Relaxed structures: Pm-3n Nb3Te(111) on R-3 MgPSe3(0001)

3 cells of Nb3Te(111) on 4 of MgPSe3(0001), with [1-21] along [1-210]; the film is strained by −0.7% and −0.7% in the plane and +0.6% along its normal. The learned potential PET-MAD placed the film on the substrate, for up to three pairs of terminations. DFT then relaxed up to 6 Å on each side of the interface, with the rest of the substrate held and the rest of the film rigid, and the same atoms of each slab alone.

The interface (24 Mg, 72 Nb, 24 P, 72 Se and 24 Te atoms), relaxed in r2SCAN+rVV10:
216
Lattice="12.7836 0 0 -6.3918 11.0709 0 0 0 44.8" pbc="T T F"
Se 4.251 0.018 7.298
Se 10.643 0.018 7.298
Se 1.085 1.837 7.297
Se 7.476 1.837 7.297
Se 4.244 3.675 7.298
Se 10.636 3.675 7.298
Se 1.055 5.553 7.298
Se 7.447 5.553 7.298
Se -2.111 7.373 7.297
Se 4.281 7.373 7.297
Se 1.048 9.21 7.298
Se 7.44 9.21 7.298
P 3.195 1.844 7.9
P 9.586 1.844 7.9
P -0.001 7.38 7.9
P 6.39 7.38 7.9
Mg 6.388 0.001 9.022
Mg 12.78 0.001 9.022
Mg -0.004 3.691 9.005
Mg 6.388 3.691 9.005
Mg 3.192 5.537 9.022
Mg 9.584 5.537 9.022
Mg -3.199 9.227 9.005
Mg 3.192 9.227 9.005
P 3.195 1.847 10.114
P 9.587 1.847 10.114
P -0.001 7.382 10.114
P 6.391 7.382 10.114
Se 2.148 0.017 10.719
Se 8.54 0.017 10.719
Se 5.304 1.856 10.722
Se 11.695 1.856 10.722
Se 2.131 3.669 10.719
Se 8.523 3.669 10.719
Se -1.048 5.552 10.719
Se 5.344 5.552 10.719
Se 2.108 7.391 10.722
Se 8.499 7.391 10.722
Se -1.064 9.204 10.719
Se 5.327 9.204 10.719
Se 1.035 1.837 14.006
Se 7.427 1.837 14.006
Se -2.122 3.72 14.006
Se 4.269 3.72 14.006
Se 1.087 5.513 14.006
Se 7.479 5.513 14.006
Se -2.161 7.373 14.006
Se 4.231 7.373 14.006
Se -5.318 9.256 14.006
Se 1.073 9.256 14.006
Se -2.109 11.049 14.006
Se 4.283 11.049 14.006
P 0 0 14.61
P 6.392 0 14.61
P -3.196 5.535 14.61
P 3.196 5.535 14.61
Mg 3.196 1.845 15.693
Mg 9.588 1.845 15.693
Mg 0 3.69 15.743
Mg 6.392 3.69 15.743
Mg 0 7.381 15.693
Mg 6.392 7.381 15.693
Mg -3.196 9.226 15.743
Mg 3.196 9.226 15.743
P 0 0 16.826
P 6.392 0 16.826
P -3.196 5.535 16.826
P 3.196 5.535 16.826
Se 2.109 0.022 17.43
Se 8.501 0.022 17.43
Se 5.318 1.815 17.43
Se 11.71 1.815 17.43
Se 2.161 3.698 17.43
Se 8.553 3.698 17.43
Se -1.087 5.558 17.43
Se 5.305 5.558 17.43
Se 2.122 7.351 17.43
Se 8.514 7.351 17.43
Se -1.035 9.234 17.43
Se 5.357 9.234 17.43
Se 1.128 1.925 20.412
Se 7.209 5.491 20.54
Se 4.11 11.041 20.519
Se -2.075 3.617 20.585
Se 4.272 3.647 20.639
Se -1.975 7.465 20.554
Se -5.088 9.129 20.73
Se 1.085 5.608 20.768
Se 4.183 7.532 20.981
Se -1.975 11.042 21.006
P 0.058 3.7 21.206
Se 1.048 9.438 21.254
Se 7.265 2.009 21.422
P -3.026 9.166 21.554
P 3.213 9.401 21.736
Mg 0.012 0.049 21.834
P 6.142 3.969 21.788
Mg 9.453 5.58 21.793
Mg 3.097 1.897 22.219
Mg 9.709 1.732 22.374
Mg 3.337 5.438 22.417
Mg 6.395 7.269 22.432
Mg -0.129 7.429 22.535
Mg 6.29 0.128 22.972
P -0.055 3.944 23.349
P 5.605 4.809 23.71
P -2.391 8.715 23.656
Se -4.067 7.152 23.756
Se 5.663 9.664 23.81
P 3.46 10.262 23.755
Se -1.043 2.032 24.011
Se 2.128 3.635 23.973
Se 2.056 0.146 24.106
Se 8.544 4.006 24.079
Se 2.202 7.213 24.258
Se 4.86 1.515 24.868
Se 8.117 1.142 25.129
Se -0.018 9.341 25.095
Se -1.549 5.316 25.194
Se 6.287 7.346 25.819
Nb -2.616 10.222 25.833
Nb 9.954 2.919 25.933
Nb 6.774 3.321 25.856
Nb 2.388 1.902 26.03
Nb 8.753 5.746 26.022
Nb 2.441 9.412 25.971
Nb -5.863 10.621 26.069
Nb 0.406 6.912 26.223
Nb 3.637 6.595 26.277
Te 10.728 0.212 26.936
Te 4.246 3.963 26.975
Te -2.261 7.729 27.017
Nb 4.814 1.092 27.544
Nb 0.12 2.107 27.61
Nb 1.581 4.896 27.643
Nb -4.93 8.63 27.614
Nb 7.921 1.236 27.656
Nb -1.524 4.746 27.66
Nb 4.772 8.465 27.713
Nb 0.13 9.518 27.675
Nb 6.509 5.727 27.761
Te 2.181 0.222 28.372
Te 8.568 3.919 28.368
Te 2.131 7.639 28.441
Nb 10.703 2.078 29.13
Nb 5.882 2.992 29.129
Nb 2.665 10.422 29.139
Nb 2.652 3.025 29.172
Nb 4.29 5.763 29.203
Nb -3.735 6.711 29.174
Nb -0.544 6.695 29.159
Nb -2.09 9.524 29.158
Nb 5.864 10.391 29.181
Te 6.405 0.263 29.924
Te 0.011 3.938 29.931
Te 6.401 7.614 29.952
Nb 0.565 1.169 30.663
Nb 3.736 1.173 30.676
Nb 8.541 2.108 30.676
Nb -2.676 4.848 30.695
Nb 6.946 4.834 30.706
Nb 2.127 5.798 30.687
Nb 0.528 8.552 30.694
Nb 3.74 8.555 30.696
Nb -4.256 9.485 30.681
Te 10.664 0.245 31.458
Te 4.272 3.936 31.458
Te -2.119 7.626 31.458
Nb 6.399 2.102 32.211
Nb -1.594 3.006 32.21
Nb 1.621 3.01 32.212
Nb 0.007 5.792 32.211
Nb 4.798 6.696 32.21
Nb 8.012 6.7 32.212
Nb 6.399 9.482 32.211
Nb -1.594 10.386 32.21
Nb 1.621 10.39 32.212
Te 2.143 0.244 32.984
Te 8.535 3.935 32.984
Te 2.143 7.625 32.984
Nb 9.08 1.149 33.772
Nb -0.54 1.165 33.771
Nb 4.281 2.109 33.773
Nb 2.689 4.84 33.772
Nb 5.852 4.855 33.771
Nb -2.111 5.799 33.773
Nb -3.703 8.53 33.772
Nb -0.54 8.546 33.771
Nb 4.281 9.489 33.773
Te 6.404 0.246 34.355
Te 0.013 3.936 34.355
Te 6.404 7.626 34.355
Nb 2.064 2.122 35.245
Nb 6.949 2.929 35.244
Nb 10.201 3.066 35.245
Nb 8.455 5.812 35.245
Nb 0.558 6.62 35.244
Nb 3.809 6.756 35.245
Nb 2.063 9.502 35.245
Nb -5.834 10.31 35.244
Nb -2.583 10.446 35.245
Te 10.664 0.244 36.154
Te 4.272 3.934 36.154
Te -2.12 7.624 36.154
Nb 7.9 1.023 36.644
Nb 4.985 1.149 36.644
Nb -0.06 2.248 36.642
Nb 1.508 4.713 36.644
Nb -1.407 4.839 36.644
Nb 6.332 5.938 36.642
Nb 7.9 8.403 36.644
Nb 4.985 8.53 36.644
Nb -0.06 9.629 36.642
Te 2.143 0.24 37.564
Te 8.535 3.931 37.564
Te 2.143 7.621 37.564

The strained slab of Pm-3n Nb3Te(111) alone (72 Nb and 24 Te atoms), relaxed in r2SCAN+rVV10:
96
Lattice="12.7836 0 0 -6.3918 11.0709 0 0 0 25.6" pbc="T T F"
Nb 2.334 1.875 7.123
Nb 9.839 2.959 7.127
Nb 7.046 3.308 7.111
Nb 8.726 5.565 7.123
Nb 3.447 6.649 7.127
Nb 0.654 6.998 7.111
Nb 2.334 9.255 7.123
Nb -2.945 10.34 7.127
Nb -5.738 10.688 7.111
Te 10.673 0.25 7.614
Te 4.281 3.94 7.614
Te -2.11 7.631 7.614
Nb 4.766 1.09 8.498
Nb 7.937 1.252 8.501
Nb 0.1 2.114 8.51
Nb -1.625 4.78 8.498
Nb 1.545 4.943 8.501
Nb 6.492 5.804 8.51
Nb 4.766 8.471 8.498
Nb -4.847 8.633 8.501
Nb 0.1 9.494 8.51
Te 2.139 0.253 9.423
Te 8.531 3.944 9.423
Te 2.139 7.634 9.423
Nb 10.672 2.074 9.997
Nb 2.681 3.042 10
Nb 5.84 3.021 10.004
Nb 4.28 5.764 9.997
Nb -3.711 6.732 10
Nb -0.552 6.711 10.005
Nb -2.112 9.454 9.997
Nb 2.681 10.422 10
Nb 5.84 10.402 10.005
Te 6.399 0.255 10.781
Te 0.007 3.946 10.781
Te 6.399 7.636 10.781
Nb 0.536 1.171 11.581
Nb 3.736 1.184 11.581
Nb 8.536 2.099 11.582
Nb -2.656 4.875 11.581
Nb 6.927 4.861 11.58
Nb 2.144 5.789 11.582
Nb 0.536 8.551 11.58
Nb 3.736 8.565 11.581
Nb -4.247 9.479 11.582
Te 10.662 0.255 12.332
Te 4.27 3.946 12.332
Te -2.122 7.636 12.332
Nb 6.397 2.112 13.085
Nb -1.596 3.016 13.084
Nb 1.618 3.02 13.086
Nb 0.005 5.802 13.085
Nb 4.795 6.706 13.084
Nb 8.01 6.71 13.086
Nb 6.397 9.492 13.085
Nb -1.596 10.396 13.084
Nb 1.618 10.4 13.086
Te 2.14 0.254 13.858
Te 8.532 3.945 13.858
Te 2.14 7.635 13.858
Nb -0.542 1.175 14.645
Nb 9.078 1.159 14.646
Nb 4.278 2.119 14.648
Nb 2.686 4.85 14.646
Nb 5.849 4.865 14.645
Nb -2.114 5.809 14.648
Nb -3.706 8.54 14.646
Nb -0.542 8.556 14.645
Nb 4.278 9.499 14.648
Te 6.402 0.256 15.229
Te 0.01 3.946 15.229
Te 6.402 7.636 15.229
Nb 2.061 2.132 16.119
Nb 6.947 2.939 16.119
Nb 10.198 3.075 16.119
Nb 8.453 5.822 16.119
Nb 0.555 6.63 16.119
Nb 3.807 6.766 16.119
Nb 2.061 9.512 16.119
Nb -5.837 10.32 16.119
Nb -2.585 10.456 16.119
Te 10.662 0.254 17.029
Te 4.27 3.944 17.029
Te -2.122 7.634 17.029
Nb 7.897 1.033 17.518
Nb 4.982 1.159 17.518
Nb -0.062 2.258 17.516
Nb 1.505 4.723 17.518
Nb -1.41 4.849 17.518
Nb 6.329 5.948 17.516
Nb 7.897 8.413 17.518
Nb 4.982 8.54 17.518
Nb -0.062 9.639 17.516
Te 2.141 0.251 18.438
Te 8.532 3.941 18.438
Te 2.141 7.631 18.438

The interface (24 Mg, 72 Nb, 24 P, 72 Se and 24 Te atoms), relaxed in r2SCAN+rVV10:
216
Lattice="12.7836 0 0 -6.3918 11.0709 0 0 0 44.8" pbc="T T F"
Se 4.251 0.018 6.8
Se 10.643 0.018 6.8
Se 1.085 1.837 6.8
Se 7.476 1.837 6.8
Se 4.244 3.675 6.8
Se 10.636 3.675 6.8
Se 1.055 5.553 6.8
Se 7.447 5.553 6.8
Se -2.111 7.373 6.8
Se 4.281 7.373 6.8
Se 1.048 9.21 6.8
Se 7.44 9.21 6.8
P 3.195 1.844 7.402
P 9.586 1.844 7.402
P -0.001 7.38 7.402
P 6.39 7.38 7.402
Mg 6.388 0.001 8.524
Mg 12.78 0.001 8.524
Mg -0.004 3.691 8.507
Mg 6.388 3.691 8.507
Mg 3.192 5.537 8.524
Mg 9.584 5.537 8.524
Mg -3.199 9.227 8.507
Mg 3.192 9.227 8.507
P 3.195 1.847 9.616
P 9.587 1.847 9.616
P -0.001 7.382 9.616
P 6.391 7.382 9.616
Se 2.148 0.017 10.221
Se 8.54 0.017 10.221
Se 5.304 1.856 10.224
Se 11.695 1.856 10.224
Se 2.131 3.669 10.221
Se 8.523 3.669 10.221
Se -1.048 5.552 10.221
Se 5.344 5.552 10.221
Se 2.108 7.391 10.224
Se 8.499 7.391 10.224
Se -1.064 9.204 10.221
Se 5.327 9.204 10.221
Se 1.035 1.837 13.508
Se 7.427 1.837 13.508
Se -2.122 3.72 13.508
Se 4.269 3.72 13.508
Se 1.087 5.513 13.508
Se 7.479 5.513 13.508
Se -2.161 7.373 13.508
Se 4.231 7.373 13.508
Se -5.318 9.256 13.508
Se 1.073 9.256 13.508
Se -2.109 11.049 13.508
Se 4.283 11.049 13.508
P 0 0 14.112
P 6.392 0 14.112
P -3.196 5.535 14.112
P 3.196 5.535 14.112
Mg 3.196 1.845 15.195
Mg 9.588 1.845 15.195
Mg 0 3.69 15.245
Mg 6.392 3.69 15.245
Mg 0 7.381 15.195
Mg 6.392 7.381 15.195
Mg -3.196 9.226 15.245
Mg 3.196 9.226 15.245
P 0 0 16.328
P 6.392 0 16.328
P -3.196 5.535 16.328
P 3.196 5.535 16.328
Se 2.109 0.022 16.932
Se 8.501 0.022 16.932
Se 5.318 1.815 16.932
Se 11.71 1.815 16.932
Se 2.161 3.698 16.932
Se 8.553 3.698 16.932
Se -1.087 5.558 16.932
Se 5.305 5.558 16.932
Se 2.122 7.351 16.932
Se 8.514 7.351 16.932
Se -1.035 9.234 16.932
Se 5.357 9.234 16.932
Se 4.359 3.661 20.081
Se -2.123 7.439 20.075
Se 4.236 11.009 20.076
Se 1.107 1.847 20.261
Se 7.484 1.863 20.305
Se -2.1 3.66 20.267
Se 1.075 5.529 20.264
Se 7.453 5.506 20.295
Se 4.288 7.404 20.29
Se -5.269 9.196 20.291
Se 1.116 9.2 20.301
Se -2.129 11.046 20.301
P 0.028 3.678 20.861
P 6.403 3.677 20.934
P -3.158 9.201 20.927
P 3.229 9.23 20.927
Mg 9.696 1.677 21.833
Mg 3.318 1.98 21.832
Mg 3.32 5.394 21.787
Mg -3.1 5.674 21.786
Mg -0.147 7.378 21.83
Mg 6.256 11.041 21.782
Mg 6.419 7.369 22.071
Mg 0.027 11.06 22.056
P 0.03 3.679 23.072
P 6.51 3.686 23.126
P 3.181 9.133 23.119
P -3.219 9.288 23.119
Se 8.625 0.04 23.632
Se -1.005 1.808 23.613
Se 5.272 1.873 23.636
Se 2.168 3.715 23.611
Se -1.069 5.512 23.613
Se 5.25 5.486 23.63
Se -4.147 7.298 23.624
Se -1.031 9.124 23.632
Se 5.37 9.323 23.624
Se 2.169 0.044 25.675
Se 8.656 3.663 25.671
Se 2.158 7.305 25.673
Te 0.067 3.679 26.842
Te 6.458 7.37 26.813
Te 0.066 11.06 26.815
Nb 2.336 1.728 27.636
Nb 10.031 2.679 27.637
Nb 7.043 2.94 27.602
Nb 8.732 5.401 27.608
Nb 3.624 6.374 27.612
Nb 0.611 6.623 27.638
Nb 2.323 9.069 27.599
Nb -2.78 10.088 27.602
Nb -5.769 10.323 27.615
Te 4.343 3.672 28.165
Te -2.075 7.377 28.169
Te 4.315 11.037 28.166
Nb 4.802 8.252 29.05
Nb 4.803 0.876 29.051
Nb 8.053 0.975 29.057
Nb 0.113 1.8 29.068
Nb -1.592 4.576 29.063
Nb 1.669 4.664 29.069
Nb 6.515 5.498 29.053
Nb -4.734 8.359 29.055
Nb 0.119 9.187 29.056
Te 8.585 3.68 29.895
Te 2.197 7.368 29.895
Te -4.199 11.056 29.895
Nb 10.719 1.803 30.556
Nb 2.744 2.771 30.565
Nb 5.899 2.763 30.562
Nb 4.332 5.494 30.552
Nb -3.65 6.465 30.56
Nb -0.494 6.456 30.567
Nb -2.063 9.188 30.553
Nb 5.895 10.143 30.561
Nb 2.74 10.152 30.561
Te 0.062 3.677 31.301
Te 6.455 7.368 31.298
Te 0.063 11.059 31.299
Nb 0.605 0.908 32.114
Nb 3.793 0.905 32.113
Nb 8.582 1.839 32.115
Nb -2.599 4.596 32.114
Nb 6.997 4.601 32.112
Nb 2.192 5.531 32.117
Nb 0.605 8.291 32.112
Nb 3.794 8.286 32.112
Nb -4.201 9.22 32.115
Te 4.327 3.679 32.872
Te -2.064 7.37 32.872
Te 4.327 11.06 32.872
Nb 6.451 1.851 33.619
Nb -1.542 2.744 33.618
Nb 1.682 2.753 33.62
Nb 0.059 5.541 33.619
Nb 4.85 6.435 33.618
Nb 8.074 6.443 33.62
Nb 6.451 9.231 33.619
Nb -1.542 10.125 33.618
Nb 1.682 10.133 33.62
Te 8.59 3.678 34.392
Te 2.199 7.368 34.392
Te -4.193 11.059 34.392
Nb -0.479 0.903 35.191
Nb 9.138 0.903 35.194
Nb 4.327 1.849 35.194
Nb 2.746 4.593 35.194
Nb 5.913 4.593 35.191
Nb -2.065 5.54 35.194
Nb -3.645 8.284 35.194
Nb -0.479 8.283 35.191
Nb 4.327 9.23 35.194
Te 0.068 3.68 35.738
Te 6.46 7.37 35.738
Te 0.068 11.06 35.738
Nb 2.097 1.851 36.656
Nb 7.023 2.663 36.655
Nb 10.258 2.832 36.657
Nb 8.489 5.542 36.656
Nb 0.632 6.353 36.655
Nb 3.866 6.522 36.657
Nb 2.097 9.232 36.656
Nb -5.76 10.043 36.655
Nb -2.525 10.212 36.657
Te 4.327 3.674 37.593
Te -2.065 7.364 37.593
Te 4.327 11.055 37.593
Nb 7.938 0.71 38.036
Nb 5.098 0.906 38.041
Nb -0.046 2.025 38.031
Nb 1.547 4.4 38.036
Nb -1.294 4.596 38.041
Nb 6.345 5.715 38.031
Nb 7.938 8.09 38.036
Nb 5.098 8.286 38.041
Nb -0.046 9.405 38.031

The strained slab of Pm-3n Nb3Te(111) alone (72 Nb and 24 Te atoms), relaxed in r2SCAN+rVV10:
96
Lattice="12.7836 0 0 -6.3918 11.0709 0 0 0 25.6" pbc="T T F"
Te 0.075 3.676 7.153
Te 6.467 7.366 7.153
Te 0.075 11.057 7.153
Nb 2.307 1.649 8.061
Nb 9.991 2.735 8.065
Nb 7.093 2.939 8.064
Nb 8.699 5.339 8.06
Nb 3.6 6.426 8.065
Nb 0.701 6.629 8.064
Nb 2.307 9.029 8.061
Nb -2.792 10.116 8.065
Nb -5.69 10.319 8.064
Te 4.332 3.666 8.529
Te -2.06 7.356 8.529
Te 4.332 11.046 8.529
Nb 4.804 0.851 9.443
Nb 8.045 0.984 9.448
Nb 0.141 1.806 9.446
Nb -1.588 4.541 9.443
Nb 1.653 4.674 9.448
Nb 6.533 5.497 9.446
Nb 4.804 8.231 9.443
Nb -4.739 8.364 9.448
Nb 0.141 9.187 9.446
Te 8.592 3.674 10.335
Te 2.2 7.364 10.335
Te -4.192 11.055 10.334
Nb 10.727 1.8 10.937
Nb 2.75 2.771 10.94
Nb 5.901 2.759 10.941
Nb 4.335 5.49 10.937
Nb -0.491 6.449 10.941
Nb -3.642 6.461 10.94
Nb -2.057 9.18 10.937
Nb 5.901 10.139 10.941
Nb 2.75 10.151 10.94
Te 0.067 3.675 11.703
Te 6.459 7.365 11.703
Te 0.067 11.056 11.703
Nb 0.6 0.903 12.513
Nb 3.798 0.909 12.516
Nb 8.592 1.831 12.516
Nb -2.594 4.6 12.516
Nb 6.991 4.593 12.513
Nb 2.2 5.521 12.516
Nb 0.6 8.284 12.513
Nb 3.798 8.29 12.516
Nb -4.191 9.212 12.516
Te 4.33 3.675 13.27
Te -2.062 7.365 13.27
Te 4.33 11.056 13.27
Nb 6.454 1.846 14.017
Nb -1.539 2.74 14.016
Nb 1.685 2.749 14.018
Nb 0.062 5.537 14.017
Nb 4.853 6.43 14.016
Nb 8.076 6.439 14.018
Nb 6.454 9.227 14.017
Nb -1.539 10.121 14.016
Nb 1.685 10.129 14.018
Te 8.593 3.674 14.79
Te 2.201 7.364 14.79
Te -4.19 11.055 14.79
Nb -0.476 0.899 15.589
Nb 9.141 0.899 15.592
Nb 4.33 1.845 15.591
Nb 2.749 4.589 15.592
Nb 5.915 4.589 15.589
Nb -2.062 5.535 15.591
Nb -3.643 8.279 15.592
Nb -0.476 8.279 15.589
Nb 4.33 9.226 15.591
Te 0.071 3.675 16.136
Te 6.463 7.366 16.136
Te 0.071 11.056 16.136
Nb 2.1 1.847 17.053
Nb 7.026 2.658 17.053
Nb 10.261 2.827 17.055
Nb 8.491 5.537 17.053
Nb 0.634 6.349 17.053
Nb 3.869 6.518 17.055
Nb 2.1 9.228 17.053
Nb -5.758 10.039 17.053
Nb -2.523 10.208 17.055
Te 4.33 3.67 17.991
Te -2.062 7.36 17.991
Te 4.33 11.05 17.991
Nb 7.941 0.706 18.434
Nb 5.101 0.901 18.439
Nb -0.044 2.02 18.429
Nb 1.549 4.396 18.434
Nb -1.291 4.592 18.439
Nb 6.348 5.711 18.429
Nb 7.941 8.086 18.434
Nb 5.101 8.282 18.439
Nb -0.044 9.401 18.429
